Relaxed surfaces of AlGa3N4 (Pmn21)

Miller indices refer to the conventional cell with roughly a = 6.3 Å, b = 5.5 Å, c = 5.1 Å. A slab's termination, or an adsorbate's site, needn't be the most stable one. Unless it was free, the lattice is the bulk crystal's, which may come from another functional.

A (010) slab (4 Al, 12 Ga and 16 N atoms), relaxed in r2SCAN:
32
Lattice="5.1396 0 0 0 6.3246 0 0 0 23.0616" pbc="T T F"
N 3.204 1.613 7.02
N 3.204 4.711 7.02
Ga 4.997 1.586 7.239
Ga 4.997 4.739 7.239
Ga 2.605 0 7.787
Al 2.602 3.162 7.791
N 0.652 0 7.917
N 0.713 3.162 7.851
Al 0.002 0 9.75
N 3.261 0 9.714
N 3.188 3.162 9.657
Ga 5.134 3.162 9.748
N 0.628 1.548 10.6
Ga 2.589 1.579 10.589
Ga 2.589 4.746 10.589
N 0.628 4.777 10.6
Ga 0.019 1.583 12.473
N 3.198 1.615 12.462
Ga 0.019 4.741 12.473
N 3.198 4.71 12.462
Ga 2.564 0 13.313
N 0.691 3.162 13.348
Al 2.572 3.162 13.312
N 0.618 0 13.404
N 3.222 3.162 15.145
N 3.283 0 15.21
Al 0.032 0 15.271
Ga 0.035 3.162 15.274
Ga 2.427 1.576 15.823
Ga 2.427 4.748 15.823
N 0.634 1.549 16.042
N 0.634 4.776 16.042

A (110) slab (6 Al, 18 Ga and 24 N atoms), relaxed in r2SCAN:
48
Lattice="5.1396 0 0 0 8.3663 0 0 0 25.6561" pbc="T T F"
N 0.648 7.783 6.979
Ga 2.452 7.61 7.189
N 3.224 5.94 7.364
Ga 5.037 6.175 7.491
N 0.641 2.35 8.044
Al 0.03 0.638 8.236
Ga 2.445 2.306 8.247
N 3.275 0.604 8.286
Al 2.585 5.338 8.995
N 0.698 5.352 9.027
Ga 0.019 3.563 9.341
N 3.21 3.609 9.388
N 0.61 0.003 10.003
Ga 2.567 8.333 10.075
N 3.188 6.521 10.377
Ga 0.01 6.565 10.416
N 0.62 3.025 11.153
Ga 2.57 2.997 11.15
Ga 0.014 1.197 11.415
N 3.191 1.172 11.464
Ga 2.576 5.968 12.138
N 0.621 5.935 12.152
Al 0.009 4.185 12.494
N 3.259 4.189 12.51
N 0.689 0.591 13.146
Al 2.579 0.595 13.162
Ga 0.006 7.178 13.518
N 3.191 7.211 13.504
N 0.621 3.608 14.192
Ga 2.583 3.583 14.241
Ga 0 1.783 14.506
N 3.19 1.755 14.503
Ga 2.58 6.581 15.24
N 0.618 6.626 15.279
Ga 5.137 4.813 15.581
N 3.18 4.777 15.653
N 0.64 1.171 16.268
Ga 2.588 1.216 16.315
N 3.268 7.795 16.629
Al 0.015 7.808 16.661
Ga 5.015 2.474 17.409
Al 2.6 4.142 17.42
N 0.706 4.175 17.37
N 3.211 2.43 17.612
Ga 2.467 6.971 18.165
N 0.654 7.206 18.292
Ga 5.022 5.536 18.468
N 3.218 5.363 18.677

A (100) slab (4 Al, 12 Ga and 16 N atoms), relaxed in r2SCAN with the first 16 atoms held:
32
Lattice="5.1396 0 0 0 5.4768 0 0 0 25.0423" pbc="T T F"
Al 0 0.917 10.132
N 3.249 0.921 10.132
N 0.612 4.61 10.132
Ga 2.568 4.574 10.132
N 0.612 1.807 11.679
Ga 2.568 1.822 11.714
N 3.181 3.67 11.748
Ga 5.138 3.654 11.712
N 3.182 0.867 13.295
Ga 5.138 0.903 13.295
N 0.679 4.555 13.295
Al 2.57 4.56 13.295
N 3.181 3.67 14.841
N 0.612 1.807 14.91
Ga 2.568 1.822 14.875
Ga 5.138 3.654 14.877
N 3.217 0.872 6.963
N 0.705 4.546 6.959
Ga 5.03 0.717 7.166
Al 2.466 4.731 7.17
Ga 2.58 1.828 8.497
Ga 0.012 3.641 8.5
N 3.195 3.661 8.498
N 0.626 1.809 8.572
Al 0.014 0.913 16.504
N 3.263 0.919 16.478
N 0.629 4.619 16.475
Ga 2.578 4.589 16.502
Ga 2.461 2.005 17.845
Ga 5.026 3.495 17.845
N 0.647 1.817 17.993
N 3.215 3.681 18.068

A (120) slab (10 Al, 30 Ga and 40 N atoms), relaxed in r2SCAN:
80
Lattice="5.1396 0 0 0 13.7839 0 0 0 27.3373" pbc="T T F"
N 3.219 3.623 6.975
Ga 5.023 3.811 7.168
N 0.65 5.486 7.2
Ga 2.455 5.258 7.347
N 3.206 0.758 8.241
N 0.705 2.523 8.349
Al 2.598 2.481 8.304
Ga 5.003 0.833 8.45
N 3.274 6.235 8.798
Al 0.028 6.278 8.76
N 0.641 7.965 9.113
Ga 2.447 7.866 9.292
N 3.208 11.573 9.568
Ga 2.604 13.367 9.592
N 0.65 13.424 9.709
Ga 5.01 11.688 9.762
N 3.183 3.259 10.01
Ga 0.001 3.3 10.085
N 0.612 5.129 10.242
Ga 2.571 5.068 10.3
Ga 0.015 8.712 10.724
N 3.208 8.752 10.782
Al 2.588 10.531 10.939
N 0.703 10.517 10.985
Al 0.004 0.372 11.391
N 3.259 0.358 11.359
N 0.625 2.143 11.52
Ga 2.589 2.164 11.507
Ga 0.013 5.831 11.957
N 3.191 5.795 11.992
Ga 2.571 7.627 12.265
N 0.62 7.65 12.279
N 3.191 11.208 12.623
Ga 0.005 11.233 12.683
N 0.625 13.08 12.802
Ga 2.588 13.052 12.81
Ga 0.008 2.907 13.214
N 3.193 2.947 13.2
N 0.689 4.717 13.408
Al 2.58 4.715 13.423
Al 0.01 8.343 13.915
N 3.259 8.341 13.93
N 0.623 10.111 14.137
Ga 2.578 10.151 14.123
Ga 0.018 0.006 14.527
N 3.195 13.762 14.535
Ga 2.575 1.825 14.654
N 0.622 1.85 14.714
Ga 0.002 5.431 15.072
N 3.19 5.408 15.059
N 0.621 7.263 15.345
Ga 2.582 7.227 15.38
Ga 0.019 10.895 15.83
N 3.194 10.915 15.817
Al 2.574 12.686 15.946
N 0.689 12.7 15.978
Al 0.019 2.527 16.398
N 3.273 2.541 16.352
N 0.638 4.306 16.556
Ga 2.585 4.346 16.613
Ga 0.001 7.99 17.038
N 3.181 7.929 17.096
N 0.613 9.799 17.328
Ga 2.571 9.758 17.253
Ga 2.44 1.37 17.575
N 3.22 13.418 17.629
Ga 0.034 13.475 17.746
N 0.638 1.485 17.769
Ga 5.016 5.192 18.045
N 3.21 5.093 18.224
N 0.704 6.823 18.54
Al 2.598 6.78 18.577
Ga 2.433 12.225 18.887
N 3.275 10.535 18.988
Al 0.028 10.577 19.033
N 0.636 12.3 19.096
Ga 5.024 7.8 19.99
N 3.22 7.572 20.137
Ga 2.453 9.247 20.169
N 0.649 9.435 20.362
